Relaxed structures from a DFT study of C on In's site at the P core of the 30° Shockley partial in InP (F-43m)

They can include metastable forms and reference structures, such as a clean host or a free molecule. Learned potentials proposed many of the starting structures, and made any amorphous part.

The defect in the dipole's cell (CIn287P288, charge +1), relaxed in r2SCAN:
576
Lattice="22.3452 -20.4671 0.9988 21.172 20.4671 -0.9253 0 0 16.707" pbc="T T T"
P 13.011 9.785 -0.405
In 27.593 7.281 -0.258
P 27.616 9.868 -0.261
In 15.44 10.632 -0.275
In 30.04 10.743 -0.35
P 17.892 6.372 -0.227
P 25.182 6.412 -0.198
In 20.313 7.222 -0.192
P 20.295 9.78 -0.207
In 22.709 10.628 -0.204
P 15.476 13.195 -0.249
P 22.737 13.185 -0.163
In 17.902 14.046 -0.172
In 25.146 14.031 -0.199
In 25.234 3.845 -0.137
P 17.967 16.605 -0.076
P 25.129 16.585 -0.111
In 20.39 17.473 -0.054
In 15.826 0.39 0.035
In 22.945 0.426 0.022
P 13.491 -0.588 0.142
In 27.994 -2.984 0.233
In 13.487 -3.171 0.295
P 30.528 -7.233 0.391
P 32.976 -3.742 0.368
C 11.158 -6.462 0.505
In 32.95 -6.323 0.483
P 11.178 -4.521 0.498
P 9.274 -7.101 0.584
In 6.337 -3.011 0.747
In 35.416 -2.923 0.849
P 6.413 -0.457 0.879
In 4.076 0.469 0.999
P 42.965 -0.436 1.103
In 40.568 0.429 1.17
P 4.418 3 1.246
P 35.621 -0.388 1.281
In 6.881 3.795 1.306
P 6.931 6.358 1.422
In 35.922 3.898 1.522
P 10.026 -0.807 1.634
P 35.962 6.456 1.564
In 9.363 7.195 1.617
P 11.889 2.875 1.718
P 33.52 3.132 1.689
In 31.144 7.279 1.697
P 31.124 9.833 1.737
In 11.798 10.67 1.664
In 14.296 3.806 1.846
P 14.245 6.365 1.763
P 28.762 6.393 1.824
In 16.669 7.222 1.85
P 16.661 9.782 1.822
In 26.344 10.637 1.825
P 26.43 13.192 1.83
In 28.824 3.827 1.883
P 21.536 6.383 1.9
In 23.949 7.231 1.888
P 23.934 9.791 1.875
In 19.082 10.634 1.879
P 19.111 13.193 1.918
In 21.529 14.045 1.932
P 31.263 -0.454 1.977
P 19.184 2.977 1.953
P 26.427 2.972 1.954
In 21.6 3.826 1.966
P 21.57 16.603 2.031
In 23.976 17.471 2.003
P 12.088 -7.088 2.134
P 24.172 -0.442 2.107
In 12.247 0.362 2.14
In 19.344 0.429 2.132
In 26.574 0.415 2.069
P 16.939 -0.427 2.188
P 19.529 -17.477 2.301
In 21.937 -16.617 2.252
P 22.003 -14.058 2.339
In 24.42 -13.212 2.343
In 14.63 -6.382 2.345
In 21.981 -6.392 2.341
P 21.921 -3.837 2.262
In 17.094 -2.973 2.293
In 24.338 -2.994 2.269
In 33.507 0.662 2.332
In 17.198 -13.19 2.399
P 24.44 -10.652 2.374
P 17.197 -10.634 2.433
In 19.607 -9.793 2.377
In 26.865 -9.813 2.418
P 26.849 -7.253 2.386
P 19.561 -7.236 2.36
P 14.689 -3.84 2.416
P 29.23 -3.842 2.355
In 31.651 -2.953 2.393
In 12.307 -9.719 2.455
In 29.275 -6.4 2.46
In 9.973 -3.27 2.463
P 31.73 -10.695 2.562
P 34.167 -7.221 2.6
In 7.686 -6.421 2.666
In 36.603 -6.396 2.827
P 7.546 -3.893 2.783
In 7.867 0.359 2.813
P 36.659 -3.835 2.92
In 39.106 -3.001 3.019
P 2.981 -0.439 3.101
P 39.369 -0.45 3.241
In 0.589 0.439 3.164
In 36.977 0.385 3.353
P 8.158 2.876 3.374
P 37.094 2.975 3.576
In 34.743 7.345 3.632
In 10.601 3.709 3.745
P 10.591 6.293 3.726
In 32.378 3.993 3.802
P 32.339 6.527 3.792
In 13.006 7.209 3.832
P 13.012 9.783 3.771
In 29.917 10.64 3.84
In 27.553 7.228 3.917
P 27.521 9.786 3.916
In 15.438 10.638 3.9
P 15.466 13.202 3.927
In 25.194 14.049 3.943
P 15.53 2.972 3.973
P 30.035 2.972 3.959
In 17.958 3.822 4.027
In 25.215 3.818 4.036
P 17.895 6.379 3.95
P 25.15 6.376 3.976
In 20.316 7.228 3.983
P 20.304 9.787 3.965
In 22.72 10.638 3.966
P 22.77 13.198 3.994
In 17.893 14.047 4.008
In 30.121 0.388 4.104
P 22.811 2.967 4.062
P 17.945 16.606 4.115
P 25.197 16.609 4.058
In 20.365 17.468 4.127
P 27.73 -0.453 4.195
P 20.574 -0.441 4.205
In 15.664 0.432 4.243
In 22.971 0.415 4.187
P 23.134 -17.471 4.339
In 25.556 -16.614 4.341
In 20.707 -2.993 4.342
In 18.315 -16.621 4.399
P 25.629 -14.057 4.436
In 20.791 -13.206 4.433
P 15.852 -7.228 4.448
P 23.19 -7.244 4.438
In 18.294 -6.391 4.415
P 25.558 -3.85 4.376
P 18.295 -3.838 4.374
In 27.98 -2.997 4.417
P 13.225 -0.434 4.379
P 18.381 -14.056 4.479
In 28.059 -13.223 4.498
P 28.092 -10.658 4.517
P 20.802 -10.645 4.467
P 13.537 -10.547 4.547
In 15.968 -9.779 4.509
In 23.22 -9.801 4.459
In 25.617 -6.407 4.463
In 11.087 -6.346 4.549
P 32.99 -3.73 4.543
In 13.48 -2.974 4.493
In 30.52 -9.802 4.629
P 30.531 -7.228 4.569
In 32.955 -6.315 4.66
P 11.07 -3.777 4.695
P 8.743 -7.275 4.793
In 6.429 -3.003 4.927
In 35.457 -2.964 5.022
P 6.744 -0.452 5.006
In 4.296 0.426 5.137
In 33.594 0.66 5.13
P 42.884 -0.439 5.293
In 40.492 0.437 5.375
P 4.454 2.978 5.411
P 35.841 -0.461 5.487
In 6.898 3.797 5.455
P 6.942 6.362 5.58
In 35.937 3.939 5.667
P 35.944 6.503 5.718
In 9.371 7.199 5.783
In 11.801 10.674 5.839
P 11.849 2.888 5.931
P 33.562 3.115 5.86
P 14.237 6.364 5.946
In 31.131 7.291 5.901
P 31.125 9.836 5.913
In 14.28 3.802 6.036
In 28.81 3.822 6.028
P 28.752 6.384 5.998
In 16.665 7.223 6.026
P 16.66 9.783 5.995
In 26.311 10.613 6.014
P 19.191 2.977 6.128
P 26.413 2.964 6.128
In 21.604 3.821 6.143
P 21.528 6.376 6.077
In 23.939 7.217 6.064
P 23.905 9.774 6.056
In 19.084 10.632 6.051
P 19.122 13.191 6.084
P 26.313 13.169 6.053
In 21.542 14.045 6.092
P 31.469 -0.38 6.179
P 21.581 16.603 6.192
In 23.987 17.475 6.159
P 24.141 -0.452 6.3
P 16.97 -0.431 6.285
In 19.366 0.429 6.269
In 26.534 0.408 6.27
In 21.921 -16.611 6.432
P 21.909 -3.842 6.446
In 24.328 -3.003 6.449
P 19.509 -17.47 6.48
P 21.993 -14.052 6.518
In 24.411 -13.2 6.521
P 19.516 -7.226 6.518
In 21.948 -6.397 6.51
P 14.71 -3.852 6.541
P 29.256 -3.819 6.528
In 17.1 -2.979 6.458
In 17.188 -13.169 6.571
P 17.167 -10.611 6.6
P 24.437 -10.642 6.552
In 19.584 -9.782 6.551
In 26.865 -9.804 6.596
P 12.327 -7.254 6.629
P 26.854 -7.242 6.564
In 14.73 -6.406 6.596
In 29.284 -6.383 6.636
In 31.68 -2.907 6.568
In 12.106 0.41 6.571
P 31.734 -10.692 6.734
In 12.359 -9.802 6.691
P 34.169 -7.219 6.777
In 7.534 -6.455 6.905
In 9.924 -3.108 6.926
In 36.605 -6.399 7.018
P 7.533 -3.913 7.006
P 36.649 -3.84 7.127
In 39.084 -2.981 7.209
P 3.011 -0.43 7.191
In 7.688 0.443 7.237
In 0.613 0.437 7.28
P 39.302 -0.425 7.464
In 36.911 0.487 7.605
P 8.098 2.96 7.582
P 9.938 -0.635 7.745
P 37.08 3.053 7.76
In 34.745 7.309 7.844
In 10.566 3.749 7.945
P 10.583 6.324 7.908
P 13.016 9.794 7.948
In 32.36 3.902 7.951
P 32.347 6.458 7.959
In 13.005 7.222 8.012
In 29.902 10.63 8.009
P 15.56 2.982 8.146
P 29.995 2.996 8.127
P 17.899 6.392 8.127
In 27.544 7.208 8.095
P 20.291 9.785 8.146
P 27.511 9.766 8.094
In 15.447 10.638 8.079
In 22.703 10.627 8.149
P 15.488 13.199 8.105
In 30.174 0.446 8.21
P 22.809 2.964 8.244
In 17.974 3.842 8.199
In 25.216 3.811 8.217
P 25.14 6.368 8.156
In 20.318 7.23 8.161
P 22.714 13.184 8.19
In 17.918 14.048 8.182
In 25.116 14.033 8.155
P 25.136 16.587 8.242
P 27.779 -0.442 8.342
P 17.971 16.607 8.276
In 20.394 17.47 8.3
P 20.532 -0.433 8.393
In 22.939 0.41 8.376
In 15.865 0.452 8.389
P 23.142 -17.474 8.501
In 25.565 -16.616 8.498
In 20.696 -2.984 8.524
P 13.528 -0.473 8.495
In 18.32 -16.6 8.583
P 25.634 -14.059 8.599
In 20.784 -13.195 8.611
P 20.79 -10.634 8.64
In 23.212 -9.796 8.635
P 23.173 -7.239 8.61
In 18.332 -6.387 8.63
In 25.606 -6.404 8.636
P 18.287 -3.83 8.56
P 25.565 -3.846 8.551
In 27.989 -2.988 8.586
P 18.37 -14.035 8.656
In 28.066 -13.23 8.664
P 28.094 -10.664 8.689
In 15.965 -9.782 8.708
P 15.915 -7.225 8.705
P 30.529 -7.232 8.744
P 32.976 -3.739 8.721
In 13.555 -3.022 8.65
P 13.548 -10.594 8.805
In 30.521 -9.807 8.803
In 11.176 -6.562 8.845
In 32.952 -6.321 8.836
P 11.237 -4.05 8.852
P 8.746 -7.295 8.967
In 6.346 -3.005 9.096
In 35.417 -2.919 9.201
P 6.398 -0.445 9.231
In 4.062 0.467 9.352
P 42.966 -0.438 9.457
In 40.57 0.432 9.521
P 35.62 -0.383 9.631
P 4.411 3.001 9.6
In 6.862 3.831 9.659
P 6.927 6.385 9.776
In 35.912 3.93 9.883
P 35.937 6.496 9.94
P 9.984 -0.644 9.988
P 33.518 3.137 10.043
In 9.365 7.203 9.973
In 11.802 10.674 10.019
P 11.898 2.924 10.075
P 14.252 6.387 10.12
In 31.138 7.279 10.051
P 31.128 9.826 10.077
In 14.308 3.832 10.201
In 28.823 3.816 10.24
P 28.758 6.379 10.177
In 16.677 7.235 10.207
In 23.937 7.22 10.245
P 16.666 9.793 10.18
P 23.907 9.777 10.235
In 19.088 10.639 10.237
In 26.312 10.619 10.188
P 26.322 13.177 10.23
P 31.264 -0.452 10.332
P 19.184 2.977 10.308
P 26.423 2.963 10.31
In 21.598 3.821 10.322
P 21.526 6.377 10.257
P 19.122 13.198 10.28
In 21.544 14.045 10.304
In 26.572 0.407 10.424
P 21.574 16.603 10.387
In 23.981 17.465 10.358
P 16.947 -0.424 10.538
P 24.169 -0.448 10.463
In 12.248 0.417 10.495
In 19.349 0.429 10.488
P 19.527 -17.473 10.647
In 21.936 -16.615 10.602
P 21.915 -3.84 10.618
In 24.334 -3 10.624
P 22 -14.056 10.685
In 24.419 -13.211 10.693
P 24.436 -10.651 10.721
In 19.585 -9.784 10.737
P 26.845 -7.254 10.733
P 19.526 -7.228 10.733
In 21.956 -6.396 10.701
P 29.229 -3.842 10.708
In 17.101 -2.974 10.652
In 31.65 -2.951 10.746
In 33.508 0.666 10.685
In 17.18 -13.172 10.76
P 17.167 -10.614 10.797
In 26.863 -9.815 10.769
In 14.724 -6.402 10.824
In 29.272 -6.4 10.81
P 14.708 -3.847 10.761
In 9.961 -3.108 10.83
P 31.733 -10.688 10.916
In 12.36 -9.793 10.943
P 12.323 -7.243 11.045
P 34.172 -7.217 10.953
In 7.54 -6.438 11.056
P 7.565 -3.892 11.129
In 36.609 -6.394 11.179
In 7.833 0.426 11.158
P 36.662 -3.833 11.271
In 39.108 -3.001 11.372
P 2.983 -0.443 11.462
In 0.591 0.436 11.518
P 39.371 -0.45 11.592
In 36.979 0.386 11.701
P 8.14 2.922 11.73
P 37.095 2.976 11.919
In 10.597 3.716 12.107
P 10.59 6.3 12.086
P 32.338 6.525 12.148
In 34.743 7.349 12.057
P 13.012 9.785 12.128
In 32.379 3.991 12.159
In 13.006 7.212 12.191
In 29.916 10.638 12.167
P 15.529 2.971 12.327
P 30.035 2.972 12.318
P 17.896 6.378 12.307
P 25.149 6.375 12.331
In 20.317 7.228 12.342
In 27.553 7.227 12.265
P 20.305 9.787 12.327
P 27.521 9.784 12.267
In 15.438 10.64 12.257
In 22.721 10.638 12.334
P 15.467 13.204 12.283
P 22.811 2.967 12.418
In 17.957 3.822 12.382
In 25.214 3.817 12.389
P 22.777 13.199 12.384
In 17.895 14.046 12.365
In 25.202 14.048 12.367
P 25.2 16.61 12.42
In 22.971 0.414 12.542
In 30.121 0.388 12.46
P 17.948 16.605 12.468
In 20.367 17.467 12.483
P 27.73 -0.453 12.551
P 20.574 -0.442 12.563
In 15.665 0.429 12.587
P 23.133 -17.472 12.689
In 18.317 -16.622 12.748
In 25.554 -16.613 12.696
P 25.559 -3.851 12.731
P 18.301 -3.842 12.737
In 20.711 -2.994 12.702
P 13.226 -0.439 12.717
P 18.382 -14.057 12.824
P 25.629 -14.056 12.787
In 20.793 -13.207 12.782
P 20.803 -10.646 12.813
In 23.222 -9.802 12.809
P 23.193 -7.244 12.785
In 18.305 -6.393 12.836
In 25.619 -6.407 12.813
In 13.48 -2.98 12.817
In 27.981 -2.997 12.772
In 28.058 -13.22 12.86
P 28.092 -10.656 12.871
In 15.966 -9.776 12.902
P 30.532 -7.226 12.919
P 32.991 -3.729 12.895
In 30.52 -9.8 12.983
P 15.864 -7.226 12.952
In 32.955 -6.314 13.011
P 11.067 -3.771 13.047
P 13.538 -10.544 13.063
P 8.736 -7.277 13.136
In 11.084 -6.34 13.167
In 6.434 -3.001 13.249
In 35.458 -2.965 13.373
P 6.751 -0.451 13.351
In 4.302 0.426 13.497
In 33.593 0.655 13.483
P 42.887 -0.44 13.649
In 40.495 0.432 13.727
P 35.843 -0.464 13.835
P 4.452 2.978 13.767
In 6.896 3.792 13.828
P 6.939 6.357 13.944
In 35.949 3.906 14.025
P 35.972 6.461 14.091
In 9.367 7.199 14.142
P 33.564 3.109 14.214
In 11.798 10.672 14.194
P 11.84 2.846 14.287
P 14.231 6.346 14.301
In 31.137 7.284 14.254
P 31.117 9.834 14.251
In 14.268 3.778 14.391
In 28.811 3.832 14.384
P 21.538 6.381 14.434
P 28.755 6.397 14.352
In 16.658 7.213 14.381
In 23.951 7.228 14.422
P 16.657 9.776 14.352
P 23.933 9.787 14.417
In 19.079 10.628 14.409
In 26.342 10.629 14.376
P 19.115 13.188 14.446
P 31.47 -0.382 14.533
P 19.19 2.974 14.483
P 26.416 2.972 14.483
In 21.605 3.825 14.499
P 26.431 13.182 14.455
In 21.533 14.045 14.462
P 21.58 16.604 14.549
In 23.986 17.48 14.514
P 16.961 -0.443 14.635
In 19.36 0.425 14.624
In 26.537 0.415 14.625
P 24.145 -0.446 14.655
P 19.512 -17.474 14.828
In 21.923 -16.614 14.783
P 21.918 -3.839 14.803
In 17.099 -2.989 14.813
In 24.335 -2.997 14.805
P 21.998 -14.056 14.866
In 17.207 -13.187 14.929
In 24.414 -13.201 14.874
P 24.442 -10.643 14.901
In 19.609 -9.794 14.91
P 19.565 -7.237 14.894
P 26.86 -7.242 14.914
In 21.983 -6.394 14.871
P 14.693 -3.857 14.884
P 29.257 -3.819 14.882
In 31.681 -2.908 14.922
In 12.101 0.353 14.92
P 17.198 -10.632 14.961
In 26.869 -9.804 14.951
In 29.288 -6.383 14.988
P 31.731 -10.693 15.09
P 34.165 -7.22 15.13
In 14.633 -6.39 15.075
In 12.303 -9.712 15.183
In 7.684 -6.44 15.294
In 9.931 -3.263 15.291
In 36.6 -6.399 15.37
P 7.506 -3.914 15.354
P 12.078 -7.088 15.545
P 36.648 -3.841 15.481
In 39.086 -2.987 15.562
P 3.016 -0.428 15.55
In 0.615 0.438 15.636
In 7.732 0.375 15.587
P 39.31 -0.433 15.817
P 8.116 2.906 15.934
In 36.917 0.464 15.958
P 9.97 -0.79 16.097
P 37.094 3.024 16.114
In 34.757 7.271 16.193
In 10.57 3.73 16.297
In 32.363 3.897 16.305
P 10.581 6.308 16.262
P 32.35 6.456 16.313
In 13 7.211 16.365
P 15.537 2.932 16.499
P 29.997 3 16.48
In 30.176 0.449 16.563
P 22.825 2.983 16.597
In 17.953 3.816 16.553
P 20.537 -0.425 16.747
P 27.782 -0.437 16.696
P 23.142 -17.473 16.856
In 18.329 -16.616 16.937
In 25.565 -16.617 16.854
P 18.289 -3.828 16.914
P 25.572 -3.842 16.905
In 20.703 -2.977 16.877
P 18.39 -14.054 17.008
P 25.633 -14.06 16.954
In 20.799 -13.205 16.965
In 28.066 -13.236 17.026
P 28.093 -10.668 17.047
P 20.814 -10.645 16.994
In 23.229 -9.798 16.99
P 23.201 -7.241 16.966
In 18.365 -6.382 16.979
In 25.626 -6.399 16.991
In 15.997 -9.803 17.059
P 15.954 -7.246 17.058
P 13.585 -10.632 17.157
In 30.519 -9.808 17.159
